Relaxed structures from a DFT study of these cases:
- the reaction Mo(CO)6 → Mo(CO)5* + CO at a full inhibitor layer of bis(dimethylamino)dimethylsilane (bound by SiMe2(NMe2)2 + H* → SiC4H12N* + C2H7N; 1.8 per nm²), less one molecule per cell, on amorphous Al2O3 with 7.2 OH per nm²
- Mo(CO)6 adsorbed on a full inhibitor layer of bis(dimethylamino)dimethylsilane (bound by SiMe2(NMe2)2 + H* → SiC4H12N* + C2H7N; 1.8 per nm²), less one molecule per cell, on amorphous Al2O3 with 7.2 OH per nm²
- the reaction [C4H12NSi]* + Mo(CO)6 → [C4H12NSi]Mo(CO)5* + CO at a full inhibitor layer of bis(dimethylamino)dimethylsilane (bound by SiMe2(NMe2)2 + H* → SiC4H12N* + C2H7N; 1.8 per nm²), less one molecule per cell, on amorphous Al2O3 with 7.2 OH per nm²
- the reaction [C4H12NSi]* + Mo(CO)6 → [C4H12NSi]Mo(CO)5* + CO at a full inhibitor layer of bis(dimethylamino)dimethylsilane (bound by SiMe2(NMe2)2 + H* → SiC4H12N* + C2H7N; 1.8 per nm²) on amorphous Al2O3 with 7.2 OH per nm²
- the reaction Mo(CO)6 → Mo(CO)5* + CO at a full inhibitor layer of bis(dimethylamino)dimethylsilane (bound by SiMe2(NMe2)2 + H* → SiC4H12N* + C2H7N; 1.8 per nm²) on amorphous Al2O3 with 7.2 OH per nm²
- Mo(CO)6 adsorbed on a full inhibitor layer of bis(dimethylamino)dimethylsilane (bound by SiMe2(NMe2)2 + H* → SiC4H12N* + C2H7N; 1.8 per nm²) on amorphous Al2O3 with 7.2 OH per nm²

They can include metastable forms and reference structures, such as a clean host or a free molecule. Learned potentials proposed many of the starting structures, and made any amorphous part.

A slab (Al36C13H36MoN2O66Si2), relaxed in r2SCAN+rVV10 with the first 52 atoms held:
156
Lattice="10.3634 0 0 -0.0736 10.699 0 0 0 32.5" pbc="T T F"
H 0.559 4.656 6
H 9.607 0.713 6.199
H 5.632 10.403 6.731
O 0.467 5.129 6.829
O 9.748 10.666 6.761
H 9.216 6.821 7.071
O 5.081 10.394 7.52
H 5.85 3.325 7.611
H 1.074 0.032 7.696
O 8.667 6.339 7.703
O 9.895 2.857 7.856
O 7.309 9.059 7.923
O 7.394 1.112 8.008
O 5.21 2.731 8.013
O 2.407 3.369 8.13
Al 9.449 4.684 8.081
Al 1.776 5.05 8.104
O 2.843 6.349 8.106
Al 8.641 10.293 8.097
O 1.708 0.529 8.281
Al 1.059 2.227 8.485
Al 5.694 1.061 8.626
O 7.882 4.029 8.639
O 9.609 8.793 8.656
Al 8.473 2.212 8.85
Al 5.698 9.097 8.78
Al 8.071 7.672 8.858
O 3.776 9.044 9.201
Al 3.864 3.176 9.336
O 0.419 4.942 9.326
O 9.387 0.712 9.424
Al 3.141 7.388 9.432
O 4.031 1.361 9.509
O 6.329 7.542 9.528
Al 2.936 10.63 9.5
O 5.972 10.427 9.972
Al 6.879 4.149 10.114
O 0.801 2.328 10.245
O 5.134 4.168 10.174
Al 10.305 8.272 10.16
O 1.593 7.613 10.329
O 9.011 7.104 10.36
O 7.605 2.534 10.503
O 2.728 4.054 10.619
Al 0.226 0.58 10.739
O 4.096 6.629 10.674
Al 0.954 4.024 10.781
O 1.936 10.629 10.955
O 7.274 5.504 11.122
Al 5.875 6.843 11.183
O 9.971 9.604 11.252
Al 4.009 4.947 11.604
Al 5.88 10.117 11.64
Al 8.894 5.936 11.703
O 10.05 4.539 11.951
Al 8.016 1.81 12.086
Al 1.99 7.267 12.083
O 9.743 1.324 12.23
O 6.377 8.458 12.209
O 4.39 10.539 12.506
O 6.886 0.546 12.577
O 2.471 5.644 12.563
O 5.236 5.97 12.615
O 0.264 7.408 12.654
Al 2.554 10.394 12.681
O 4.506 3.568 12.759
Al 10.104 9.114 12.896
O 2.725 8.538 13.063
O 7.63 3.115 13.177
O 2.313 1.427 13.305
O 8.61 5.917 13.514
O 0.877 10.226 13.524
Al 0.415 1.203 13.73
Al 3.496 2.58 13.824
Al 6.006 3.349 13.758
Al 9.664 4.347 13.803
Al 7.082 8.537 13.893
Al 5.389 0.232 14.039
O 8.833 8.606 13.969
Al 2.267 5.35 14.306
Al 5.131 6.166 14.315
O 0.307 2.914 14.352
O 5.086 1.913 14.478
O 0.543 5.497 14.535
Al 9.959 7.03 14.459
H 1.257 3.254 14.657
O 2.627 3.731 14.799
O 3.488 6.571 14.85
O 6.495 7.163 14.801
O 6.693 10.043 14.82
O 6.039 4.728 14.892
O 4.004 9.878 14.91
O 9.437 0.939 15.004
Al 2.849 8.332 14.951
Al 7.632 5.635 15.095
O 0.979 8.048 15.161
O 8.625 4.116 15.332
Al 8.099 10.648 15.761
Al 9.147 2.521 15.901
O 8.86 6.716 15.946
H 4 10.003 15.874
O 1.947 0.501 16.113
H 0.814 8.369 16.057
H 8.589 7.566 16.359
O 7.774 1.493 16.677
O 2.973 8.511 16.726
H 4.682 1.4 16.777
O 8.54 9.331 16.803
H 1.904 5.503 17.057
H 4.828 5.916 17.071
C 1.723 0.936 17.155
H 6.223 4.069 17.219
O 10.144 2.967 17.296
H 0.003 3.904 17.251
H 5.364 10.582 17.318
C 5.203 0.916 17.604
H 5.602 7.414 17.612
H 0.77 6.679 17.715
H 8.791 9.494 17.716
C 1.747 6.212 17.874
C 4.831 6.674 17.856
Si 6.774 1.822 18.012
Si 3.144 7.476 17.971
C 6.735 3.67 18.095
H 7.75 4.077 18.124
O 3.731 3.727 18.203
C 2.739 3.179 18.38
H 4.533 0.857 18.462
Mo 1.17 1.957 18.79
H 1.685 5.638 18.803
H 5.119 6.169 18.778
H 6.202 4.022 18.978
C 10.308 0.398 19.241
H 6.635 9.92 19.158
N 7.349 1.201 19.5
N 3.04 8.209 19.532
O 9.732 10.088 19.482
H 0.938 8.166 19.589
H 5.11 8.316 19.889
C 2.433 1.141 20.046
C 6.809 10.61 19.986
H 8.137 3.015 20.216
C 0.536 3.25 20.268
C 1.79 8.199 20.266
C 4.172 8.249 20.437
H 5.949 0.002 20.554
C 7.793 2.052 20.589
H 7.561 10.155 20.636
O 3.207 0.718 20.793
H 1.716 7.331 20.942
H 1.69 9.101 20.879
H 8.625 1.587 21.13
O 0.25 4.004 21.08
H 4.22 7.354 21.08
H 4.104 9.121 21.093
H 6.988 2.233 21.315

A slab (Al36C14H36MoN2O67Si2), relaxed in r2SCAN+rVV10 with the first 52 atoms held:
158
Lattice="10.3634 0 0 -0.0736 10.699 0 0 0 32.5" pbc="T T F"
H 0.559 4.656 6
H 9.607 0.713 6.199
H 5.632 10.403 6.731
O 0.467 5.129 6.829
O 9.748 10.666 6.761
H 9.216 6.821 7.071
O 5.081 10.394 7.52
H 5.85 3.325 7.611
H 1.074 0.032 7.696
O 8.667 6.339 7.703
O 9.895 2.857 7.856
O 7.309 9.059 7.923
O 7.394 1.112 8.008
O 5.21 2.731 8.013
O 2.407 3.369 8.13
Al 9.449 4.684 8.081
Al 1.776 5.05 8.104
O 2.843 6.349 8.106
Al 8.641 10.293 8.097
O 1.708 0.529 8.281
Al 1.059 2.227 8.485
Al 5.694 1.061 8.626
O 7.882 4.029 8.639
O 9.609 8.793 8.656
Al 8.473 2.212 8.85
Al 5.698 9.097 8.78
Al 8.071 7.672 8.858
O 3.776 9.044 9.201
Al 3.864 3.176 9.336
O 0.419 4.942 9.326
O 9.387 0.712 9.424
Al 3.141 7.388 9.432
O 4.031 1.361 9.509
O 6.329 7.542 9.528
Al 2.936 10.63 9.5
O 5.972 10.427 9.972
Al 6.879 4.149 10.114
O 0.801 2.328 10.245
O 5.134 4.168 10.174
Al 10.305 8.272 10.16
O 1.593 7.613 10.329
O 9.011 7.104 10.36
O 7.605 2.534 10.503
O 2.728 4.054 10.619
Al 0.226 0.58 10.739
O 4.096 6.629 10.674
Al 0.954 4.024 10.781
O 1.936 10.629 10.955
O 7.274 5.504 11.122
Al 5.875 6.843 11.183
O 9.971 9.604 11.252
Al 4.009 4.947 11.604
Al 5.887 10.117 11.64
Al 8.893 5.934 11.703
O 10.054 4.546 11.952
Al 8.015 1.815 12.086
Al 1.985 7.264 12.084
O 9.742 1.327 12.208
O 6.375 8.449 12.2
O 4.387 10.525 12.499
O 6.882 0.555 12.573
O 2.479 5.649 12.576
O 5.235 5.974 12.619
O 0.259 7.413 12.655
Al 2.551 10.396 12.688
O 4.515 3.565 12.756
Al 10.094 9.119 12.899
O 2.72 8.535 13.067
O 7.636 3.123 13.174
O 2.315 1.423 13.329
O 8.61 5.916 13.518
O 0.873 10.228 13.536
Al 0.393 1.207 13.71
Al 3.497 2.593 13.825
Al 6.014 3.339 13.766
Al 9.672 4.348 13.81
Al 7.063 8.511 13.886
Al 5.351 0.237 14.032
O 8.815 8.611 13.966
O 0.322 2.916 14.317
Al 2.273 5.357 14.323
Al 5.133 6.15 14.322
O 5.077 1.914 14.484
O 0.549 5.506 14.536
Al 9.949 7.026 14.452
H 1.247 3.246 14.648
O 2.656 3.747 14.812
O 6.491 7.149 14.822
O 6.623 10.008 14.787
O 9.387 0.932 14.918
O 6.048 4.718 14.895
O 3.497 6.588 14.873
Al 2.832 8.341 14.94
O 3.888 9.972 14.907
Al 7.643 5.609 15.109
O 0.966 8.048 15.162
O 8.655 4.111 15.343
Al 8.044 10.664 15.675
Al 9.145 2.492 15.901
O 8.86 6.723 15.948
H 3.874 10.113 15.869
H 0.756 8.408 16.033
H 8.569 7.572 16.345
O 7.654 1.51 16.527
O 2.953 8.572 16.711
O 8.481 9.372 16.758
H 4.593 1.4 16.898
O 10.192 2.504 17.269
H 4.702 3.628 17.323
H 3.013 5.424 17.3
H 1.372 6.063 17.266
H 0.43 3.24 17.394
H 5.565 5.152 17.482
H 5.186 10.611 17.614
H 8.666 9.591 17.673
C 5.141 0.992 17.75
H 0.55 9.319 17.775
C 2.294 6.031 17.856
H 5.426 7.667 17.894
Si 6.801 1.803 17.958
C 5.371 4.19 17.975
Si 3.003 7.743 18.1
N 6.612 3.477 18.204
H 7.876 5.166 18.345
H 0.187 7.698 18.442
H 2.346 10.56 18.426
H 4.535 1.148 18.645
C 0.56 8.694 18.68
H 2.081 5.511 18.789
C 4.75 7.753 18.752
C 7.593 4.273 18.923
H 4.849 4.406 18.916
H 8.504 3.702 19.099
H 8.859 1.21 19.192
N 1.923 8.636 19.247
C 7.793 1.003 19.311
H 4.999 8.687 19.26
H 7.567 10.617 19.302
H 4.973 6.935 19.436
H 10.241 9.153 19.402
C 2.365 10.044 19.393
H 3.373 10.086 19.8
O 1.679 3.088 19.914
H 7.204 4.615 19.89
H 1.697 10.567 20.079
H 7.492 1.354 20.3
C 0.73 2.635 20.32
O 9.779 5.762 20.553
C 0.286 6.45 20.853
O 3.836 5.164 21.132
C 3.119 6.064 21.156
Mo 1.847 7.619 21.431
C 3.468 8.711 22.035
C 0.564 9.109 22.022
O 4.393 9.284 22.396
O 10.213 9.898 22.444
C 1.658 6.914 23.263
O 1.534 6.505 24.332

A slab (Al36C13H36MoN2O66Si2), relaxed in r2SCAN+rVV10 with the first 52 atoms held:
156
Lattice="10.3634 0 0 -0.0736 10.699 0 0 0 32.5" pbc="T T F"
H 0.559 4.656 6
H 9.607 0.713 6.199
H 5.632 10.403 6.731
O 0.467 5.129 6.829
O 9.748 10.666 6.761
H 9.216 6.821 7.071
O 5.081 10.394 7.52
H 5.85 3.325 7.611
H 1.074 0.032 7.696
O 8.667 6.339 7.703
O 9.895 2.857 7.856
O 7.309 9.059 7.923
O 7.394 1.112 8.008
O 5.21 2.731 8.013
O 2.407 3.369 8.13
Al 9.449 4.684 8.081
Al 1.776 5.05 8.104
O 2.843 6.349 8.106
Al 8.641 10.293 8.097
O 1.708 0.529 8.281
Al 1.059 2.227 8.485
Al 5.694 1.061 8.626
O 7.882 4.029 8.639
O 9.609 8.793 8.656
Al 8.473 2.212 8.85
Al 5.698 9.097 8.78
Al 8.071 7.672 8.858
O 3.776 9.044 9.201
Al 3.864 3.176 9.336
O 0.419 4.942 9.326
O 9.387 0.712 9.424
Al 3.141 7.388 9.432
O 4.031 1.361 9.509
O 6.329 7.542 9.528
Al 2.936 10.63 9.5
O 5.972 10.427 9.972
Al 6.879 4.149 10.114
O 0.801 2.328 10.245
O 5.134 4.168 10.174
Al 10.305 8.272 10.16
O 1.593 7.613 10.329
O 9.011 7.104 10.36
O 7.605 2.534 10.503
O 2.728 4.054 10.619
Al 0.226 0.58 10.739
O 4.096 6.629 10.674
Al 0.954 4.024 10.781
O 1.936 10.629 10.955
O 7.274 5.504 11.122
Al 5.875 6.843 11.183
O 9.971 9.604 11.252
Al 4.009 4.947 11.604
Al 5.887 10.117 11.64
Al 8.893 5.934 11.703
O 10.054 4.546 11.952
Al 8.015 1.815 12.086
Al 1.986 7.264 12.084
O 9.743 1.327 12.208
O 6.375 8.449 12.2
O 4.387 10.525 12.499
O 6.881 0.556 12.573
O 2.479 5.649 12.575
O 5.235 5.974 12.619
O 0.259 7.413 12.655
Al 2.551 10.395 12.688
O 4.515 3.565 12.755
Al 10.094 9.118 12.898
O 2.721 8.535 13.067
O 7.637 3.123 13.174
O 2.315 1.423 13.329
O 8.61 5.916 13.518
O 0.873 10.227 13.535
Al 0.393 1.206 13.71
Al 3.496 2.593 13.825
Al 6.014 3.338 13.765
Al 9.672 4.348 13.81
Al 7.063 8.511 13.886
Al 5.352 0.238 14.032
O 8.815 8.609 13.965
O 0.32 2.915 14.319
Al 2.273 5.357 14.323
Al 5.133 6.15 14.322
O 5.077 1.914 14.485
O 0.549 5.506 14.535
Al 9.949 7.025 14.451
H 1.246 3.245 14.651
O 2.655 3.747 14.811
O 6.491 7.149 14.822
O 6.624 10.008 14.787
O 9.386 0.931 14.916
O 6.048 4.717 14.894
O 3.497 6.587 14.874
Al 2.832 8.341 14.94
O 3.889 9.973 14.908
Al 7.643 5.608 15.109
O 0.967 8.046 15.162
O 8.656 4.112 15.344
Al 8.043 10.666 15.676
Al 9.151 2.493 15.899
O 8.86 6.723 15.948
H 3.874 10.114 15.869
H 0.76 8.4 16.036
H 8.568 7.573 16.344
O 7.656 1.513 16.526
O 2.952 8.572 16.711
O 8.475 9.373 16.759
H 4.618 1.449 16.925
O 10.193 2.485 17.268
H 4.781 3.691 17.345
H 3.038 5.436 17.334
H 1.392 6.062 17.287
H 0.403 3.23 17.448
H 5.673 5.198 17.511
H 5.19 10.654 17.644
H 8.687 9.594 17.667
C 5.16 1.038 17.779
H 0.533 9.301 17.774
C 2.311 6.042 17.883
H 5.434 7.716 17.904
Si 6.836 1.82 17.972
C 5.461 4.236 18
Si 3.008 7.762 18.11
N 6.687 3.498 18.226
H 7.983 5.159 18.381
H 2.329 10.573 18.383
H 0.194 7.689 18.476
H 4.557 1.202 18.674
C 0.557 8.694 18.691
H 2.096 5.528 18.82
C 4.755 7.787 18.761
H 4.944 4.46 18.941
C 7.679 4.271 18.954
H 8.577 3.682 19.135
H 8.9 1.208 19.184
N 1.925 8.664 19.248
C 7.834 1.005 19.314
H 4.993 8.717 19.281
H 7.604 10.62 19.301
H 4.983 6.964 19.438
H 10.238 9.159 19.41
C 2.354 10.079 19.361
H 3.362 10.138 19.764
H 7.289 4.617 19.92
H 1.683 10.614 20.036
H 7.538 1.352 20.306
O 9.841 5.754 20.652
C 0.332 6.473 20.92
O 3.807 5.182 21.141
C 3.127 6.109 21.173
Mo 1.881 7.682 21.447
C 3.507 8.792 22.01
C 0.575 9.156 22.031
O 4.436 9.372 22.347
O 10.199 9.923 22.451
C 1.725 7.015 23.296
O 1.626 6.628 24.375

A slab (Al36C10H25MoNO67Si), relaxed in r2SCAN+rVV10 with the first 52 atoms held:
141
Lattice="10.3634 0 0 -0.0736 10.699 0 0 0 30" pbc="T T F"
H 0.559 4.656 6
H 9.607 0.713 6.199
H 5.632 10.403 6.731
O 0.467 5.129 6.829
O 9.748 10.666 6.761
H 9.216 6.821 7.071
O 5.081 10.394 7.52
H 5.85 3.325 7.611
H 1.074 0.032 7.696
O 8.667 6.339 7.703
O 9.895 2.857 7.856
O 7.309 9.059 7.923
O 7.394 1.112 8.008
O 5.21 2.731 8.013
O 2.407 3.369 8.13
Al 9.449 4.684 8.081
Al 1.776 5.05 8.104
O 2.843 6.349 8.106
Al 8.641 10.293 8.097
O 1.708 0.529 8.281
Al 1.059 2.227 8.485
Al 5.694 1.061 8.626
O 7.882 4.029 8.639
O 9.609 8.793 8.656
Al 8.473 2.212 8.85
Al 5.698 9.097 8.78
Al 8.071 7.672 8.858
O 3.776 9.044 9.201
Al 3.864 3.176 9.336
O 0.419 4.942 9.326
O 9.387 0.712 9.424
Al 3.141 7.388 9.432
O 4.031 1.361 9.509
O 6.329 7.542 9.528
Al 2.936 10.63 9.5
O 5.972 10.427 9.972
Al 6.879 4.149 10.114
O 0.801 2.328 10.245
O 5.134 4.168 10.174
Al 10.305 8.272 10.16
O 1.593 7.613 10.329
O 9.011 7.104 10.36
O 7.605 2.534 10.503
O 2.728 4.054 10.619
Al 0.226 0.58 10.739
O 4.096 6.629 10.674
Al 0.954 4.024 10.781
O 1.936 10.629 10.955
O 7.274 5.504 11.122
Al 5.875 6.843 11.183
O 9.971 9.604 11.252
Al 4.009 4.947 11.604
Al 5.898 10.124 11.643
Al 8.888 5.937 11.705
O 10.044 4.541 11.948
Al 8.028 1.813 12.082
Al 1.989 7.264 12.084
O 9.755 1.327 12.214
O 6.369 8.445 12.196
O 4.393 10.533 12.494
O 6.911 0.549 12.568
O 2.474 5.644 12.571
O 5.236 5.967 12.617
O 0.258 7.419 12.655
Al 2.557 10.381 12.694
O 4.52 3.554 12.76
Al 10.087 9.124 12.896
O 2.735 8.527 13.064
O 7.661 3.117 13.189
O 2.31 1.42 13.336
O 8.595 5.924 13.519
O 0.881 10.214 13.533
Al 0.408 1.194 13.711
Al 3.495 2.588 13.827
Al 6.023 3.325 13.764
Al 9.636 4.348 13.799
Al 7.056 8.496 13.876
O 8.805 8.628 13.961
Al 5.307 0.208 14.057
O 0.289 2.905 14.349
Al 2.261 5.36 14.321
Al 5.132 6.132 14.322
Al 9.959 7.02 14.433
O 5.073 1.9 14.503
O 0.534 5.486 14.514
H 1.234 3.255 14.642
O 2.618 3.733 14.8
O 6.485 7.142 14.828
O 6.603 9.989 14.785
O 9.423 0.9 14.937
O 6.044 4.699 14.891
O 3.5 6.569 14.865
O 3.848 9.973 14.919
Al 2.842 8.332 14.951
Al 7.628 5.625 15.156
O 0.983 8.015 15.154
O 8.652 4.134 15.36
Al 8.044 10.643 15.637
Al 9.19 2.508 15.851
O 8.89 6.762 15.932
H 3.833 10.317 15.874
H 0.916 8.098 16.116
H 8.603 7.62 16.313
O 7.657 1.553 16.387
H 2.616 1.73 16.715
O 2.849 8.404 16.741
O 8.443 9.397 16.781
H 1.725 0.208 16.88
H 6.874 1.832 16.863
H 0.62 3.037 17.232
O 10.163 2.544 17.281
C 2.477 0.846 17.35
N 3.745 0.127 17.495
H 4.888 1.883 17.457
O 6.97 5.42 17.504
H 5.927 8.643 17.514
O 1.107 5.479 17.618
H 8.801 9.632 17.638
Si 3.531 9.128 17.997
H 5.715 0.453 18.146
C 4.764 0.986 18.08
H 2.071 1.187 18.311
C 0.26 5.496 18.38
C 7.749 5.471 18.352
C 5.243 8.491 18.355
H 5.17 7.413 18.525
H 4.497 1.331 19.09
H 5.693 8.935 19.247
H 1.443 9.389 19.308
C 2.434 8.97 19.497
C 9.111 7.602 19.714
O 9.081 8.746 19.672
Mo 9.137 5.566 19.818
H 2.305 7.917 19.763
C 9.085 3.496 19.986
O 8.992 2.374 20.145
H 2.85 9.48 20.37
C 7.672 5.671 21.246
C 0.242 5.66 21.269
O 6.848 5.742 22.034
O 1.06 5.717 22.062

A slab (Al36C10H25MoNO67Si), relaxed in r2SCAN+rVV10 with the first 52 atoms held:
141
Lattice="10.3634 0 0 -0.0736 10.699 0 0 0 30" pbc="T T F"
H 0.559 4.656 6
H 9.607 0.713 6.199
H 5.632 10.403 6.731
O 0.467 5.129 6.829
O 9.748 10.666 6.761
H 9.216 6.821 7.071
O 5.081 10.394 7.52
H 5.85 3.325 7.611
H 1.074 0.032 7.696
O 8.667 6.339 7.703
O 9.895 2.857 7.856
O 7.309 9.059 7.923
O 7.394 1.112 8.008
O 5.21 2.731 8.013
O 2.407 3.369 8.13
Al 9.449 4.684 8.081
Al 1.776 5.05 8.104
O 2.843 6.349 8.106
Al 8.641 10.293 8.097
O 1.708 0.529 8.281
Al 1.059 2.227 8.485
Al 5.694 1.061 8.626
O 7.882 4.029 8.639
O 9.609 8.793 8.656
Al 8.473 2.212 8.85
Al 5.698 9.097 8.78
Al 8.071 7.672 8.858
O 3.776 9.044 9.201
Al 3.864 3.176 9.336
O 0.419 4.942 9.326
O 9.387 0.712 9.424
Al 3.141 7.388 9.432
O 4.031 1.361 9.509
O 6.329 7.542 9.528
Al 2.936 10.63 9.5
O 5.972 10.427 9.972
Al 6.879 4.149 10.114
O 0.801 2.328 10.245
O 5.134 4.168 10.174
Al 10.305 8.272 10.16
O 1.593 7.613 10.329
O 9.011 7.104 10.36
O 7.605 2.534 10.503
O 2.728 4.054 10.619
Al 0.226 0.58 10.739
O 4.096 6.629 10.674
Al 0.954 4.024 10.781
O 1.936 10.629 10.955
O 7.274 5.504 11.122
Al 5.875 6.843 11.183
O 9.971 9.604 11.252
Al 4.009 4.947 11.604
Al 5.905 10.123 11.642
Al 8.888 5.936 11.703
O 10.046 4.543 11.948
Al 8.03 1.814 12.08
Al 1.986 7.263 12.086
O 9.758 1.329 12.218
O 6.371 8.439 12.188
O 4.396 10.53 12.487
O 6.924 0.543 12.564
O 2.475 5.645 12.574
O 5.236 5.966 12.62
O 0.253 7.426 12.66
Al 2.559 10.381 12.694
O 4.524 3.552 12.755
Al 10.085 9.13 12.898
O 2.733 8.526 13.065
O 7.657 3.113 13.189
O 2.313 1.422 13.329
O 8.598 5.93 13.516
O 0.883 10.216 13.532
Al 0.418 1.199 13.712
Al 3.493 2.593 13.823
Al 6.021 3.324 13.763
Al 9.653 4.354 13.8
Al 7.049 8.486 13.867
O 8.798 8.648 13.97
Al 5.292 0.205 14.054
Al 2.264 5.361 14.328
Al 5.127 6.129 14.325
O 0.291 2.907 14.355
Al 9.958 7.025 14.438
O 5.071 1.899 14.501
O 0.537 5.496 14.509
H 1.226 3.254 14.674
O 2.629 3.738 14.796
O 6.485 7.136 14.826
O 6.58 9.974 14.768
O 6.045 4.697 14.899
O 3.499 6.577 14.87
O 3.819 9.994 14.909
O 9.445 0.893 14.952
Al 2.833 8.337 14.952
Al 7.632 5.622 15.138
O 0.974 8.025 15.16
O 8.657 4.138 15.351
Al 8.04 10.625 15.593
Al 9.159 2.506 15.837
O 8.879 6.756 15.932
H 3.783 10.36 15.856
H 0.894 8.133 16.118
O 7.597 1.535 16.307
H 8.592 7.617 16.31
H 6.761 1.831 16.669
O 2.845 8.426 16.741
O 8.473 9.395 16.744
H 2.501 1.764 16.754
H 1.673 0.2 16.892
O 10.093 2.638 17.285
C 2.41 0.857 17.363
H 4.795 1.962 17.422
H 5.932 8.75 17.386
N 3.701 0.172 17.471
O 1.292 5.47 17.451
O 7.104 5.231 17.653
H 8.558 9.577 17.68
H 10.253 1.852 17.806
C 4.705 1.059 18.041
Si 3.551 9.166 17.974
H 5.671 0.554 18.089
H 2.026 1.166 18.345
C 0.487 5.484 18.252
C 5.295 8.576 18.258
C 7.954 5.324 18.421
H 5.262 7.494 18.422
H 4.446 1.391 19.057
H 5.771 9.026 19.133
H 1.506 9.351 19.364
C 2.522 8.978 19.516
C 9.258 7.579 19.613
O 9.132 8.719 19.566
Mo 9.443 5.56 19.787
H 2.449 7.922 19.792
C 9.62 3.518 20.057
O 9.718 2.405 20.286
H 2.95 9.511 20.369
C 0.605 5.847 21.142
C 8.063 5.612 21.293
O 1.447 6.015 21.893
O 7.281 5.643 22.126

A slab (Al36C4H25NO61Si), relaxed in r2SCAN+rVV10 with the first 52 atoms held:
128
Lattice="10.3634 0 0 -0.0736 10.699 0 0 0 27.5" pbc="T T F"
H 0.559 4.656 6
H 9.607 0.713 6.199
H 5.632 10.403 6.731
O 0.467 5.129 6.829
O 9.748 10.666 6.761
H 9.216 6.821 7.071
O 5.081 10.394 7.52
H 5.85 3.325 7.611
H 1.074 0.032 7.696
O 8.667 6.339 7.703
O 9.895 2.857 7.856
O 7.309 9.059 7.923
O 7.394 1.112 8.008
O 5.21 2.731 8.013
O 2.407 3.369 8.13
Al 9.449 4.684 8.081
Al 1.776 5.05 8.104
O 2.843 6.349 8.106
Al 8.641 10.293 8.097
O 1.708 0.529 8.281
Al 1.059 2.227 8.485
Al 5.694 1.061 8.626
O 7.882 4.029 8.639
O 9.609 8.793 8.656
Al 8.473 2.212 8.85
Al 5.698 9.097 8.78
Al 8.071 7.672 8.858
O 3.776 9.044 9.201
Al 3.864 3.176 9.336
O 0.419 4.942 9.326
O 9.387 0.712 9.424
Al 3.141 7.388 9.432
O 4.031 1.361 9.509
O 6.329 7.542 9.528
Al 2.936 10.63 9.5
O 5.972 10.427 9.972
Al 6.879 4.149 10.114
O 0.801 2.328 10.245
O 5.134 4.168 10.174
Al 10.305 8.272 10.16
O 1.593 7.613 10.329
O 9.011 7.104 10.36
O 7.605 2.534 10.503
O 2.728 4.054 10.619
Al 0.226 0.58 10.739
O 4.096 6.629 10.674
Al 0.954 4.024 10.781
O 1.936 10.629 10.955
O 7.274 5.504 11.122
Al 5.875 6.843 11.183
O 9.971 9.604 11.252
Al 4.009 4.947 11.604
Al 5.899 10.126 11.643
Al 8.891 5.934 11.696
O 10.051 4.545 11.951
Al 8.022 1.814 12.084
Al 1.986 7.268 12.086
O 9.752 1.329 12.216
O 6.367 8.442 12.186
O 4.392 10.533 12.49
O 6.923 0.537 12.568
O 2.471 5.647 12.57
O 5.237 5.964 12.619
O 0.259 7.425 12.665
Al 2.554 10.385 12.698
O 4.515 3.56 12.767
Al 10.084 9.128 12.897
O 2.73 8.53 13.068
O 7.635 3.115 13.184
O 2.303 1.424 13.328
O 8.606 5.93 13.506
O 0.875 10.218 13.537
Al 0.404 1.199 13.715
Al 3.484 2.592 13.825
Al 6.01 3.32 13.78
Al 9.666 4.359 13.803
Al 7.05 8.499 13.862
O 8.8 8.629 13.961
Al 5.285 0.203 14.063
O 0.293 2.911 14.343
Al 2.263 5.365 14.319
Al 5.121 6.135 14.323
Al 9.952 7.035 14.45
O 5.055 1.898 14.501
O 0.538 5.504 14.532
H 1.23 3.252 14.662
O 2.623 3.743 14.8
O 6.483 7.139 14.806
O 6.581 9.976 14.778
O 9.42 0.906 14.95
O 6.04 4.706 14.916
O 3.493 6.579 14.869
O 3.815 9.992 14.913
Al 2.831 8.345 14.956
Al 7.634 5.628 15.087
O 0.969 8.029 15.173
O 8.649 4.143 15.339
Al 8.018 10.653 15.619
Al 9.149 2.512 15.847
O 8.848 6.743 15.938
H 3.775 10.368 15.865
H 0.92 8.096 16.137
O 7.574 1.573 16.29
H 8.553 7.59 16.331
H 2.479 1.77 16.666
O 2.844 8.414 16.747
H 1.641 0.216 16.804
H 6.83 1.828 16.835
O 8.405 9.431 16.793
C 2.37 0.873 17.285
O 10.096 2.506 17.284
N 3.661 0.189 17.429
H 4.771 1.967 17.36
H 5.905 8.794 17.521
H 8.946 9.671 17.546
H 0.115 3.332 17.578
C 4.654 1.085 18.003
Si 3.494 9.201 17.984
H 5.614 0.572 18.098
H 1.951 1.193 18.246
C 5.223 8.627 18.359
H 5.192 7.549 18.543
H 4.366 1.447 19
H 5.656 9.094 19.247
H 1.388 9.422 19.275
C 2.402 9.077 19.49
H 2.333 8.042 19.835
H 2.787 9.676 20.319
